Relaxed surfaces of NaTe2Nb4Ta12W5 (P4/mmm)

Miller indices refer to the conventional cell with roughly a = 3.3 Å, c = 40.1 Å. A slab's termination, or an adsorbate's site, needn't be the most stable one. Unless it was free, the lattice is the bulk crystal's, which may come from another functional.

A (001) slab (2 Na, 8 Nb, 24 Ta, 4 Te and 10 W atoms), relaxed in r2SCAN:
48
Lattice="4.6738 0 0 0 4.6738 0 0 0 55.1976" pbc="T T F"
Na 0 0 7.727
Te 2.337 0 9.877
Te 0 2.337 9.877
Nb 0 0 11.476
Nb 2.337 2.337 11.463
Ta 2.337 0 13.146
Ta 0 2.337 13.146
Nb 0 0 14.728
Nb 2.337 2.337 14.727
Ta 2.337 0 16.416
Ta 0 2.337 16.416
W 0 0 17.997
W 2.337 2.337 17.998
Ta 2.337 0 19.526
Ta 0 2.337 19.526
Ta 0 0 21.242
Ta 2.337 2.337 21.242
W 2.337 0 22.79
W 0 2.337 22.79
Ta 0 0 24.332
Ta 2.337 2.337 24.332
Ta 2.337 0 26.053
Ta 0 2.337 26.053
W 0 0 27.599
W 2.337 2.337 27.599
Ta 2.337 0 29.145
Ta 0 2.337 29.145
Ta 0 0 30.866
Ta 2.337 2.337 30.866
W 2.337 0 32.408
W 0 2.337 32.408
Ta 0 0 33.955
Ta 2.337 2.337 33.956
Ta 2.337 0 35.672
Ta 0 2.337 35.672
W 0 0 37.2
W 2.337 2.337 37.2
Ta 2.337 0 38.782
Ta 0 2.337 38.782
Nb 0 0 40.47
Nb 2.337 2.337 40.469
Ta 2.337 0 42.052
Ta 0 2.337 42.052
Nb 0 0 43.735
Nb 2.337 2.337 43.721
Te 2.337 0 45.321
Te 0 2.337 45.321
Na 2.337 2.337 47.471

A (001) slab (1 Na, 4 Nb, 12 Ta, 2 Te and 5 W atoms), relaxed in r2SCAN with the first 18 atoms held:
24
Lattice="3.3049 0 0 0 3.3049 0 0 0 52.8173" pbc="T T F"
Ta 1.652 1.652 13.134
Nb 0 0 14.722
Ta 1.652 1.652 16.411
W 0 0 17.993
Ta 1.652 1.652 19.524
Ta 0 0 21.239
W 1.652 1.652 22.788
Ta 0 0 24.331
Ta 1.652 1.652 26.052
W 0 0 27.599
Ta 1.652 1.652 29.145
Ta 0 0 30.866
W 1.652 1.652 32.41
Ta 0 0 33.959
Ta 1.652 1.652 35.674
W 0 0 37.204
Ta 1.652 1.652 38.787
Nb 0 0 40.476
Na 0 0 7.384
Te 1.652 1.652 9.865
Nb 0 0 11.479
Ta 1.652 1.652 42.074
Nb 0 0 43.702
Te 1.652 1.652 45.358
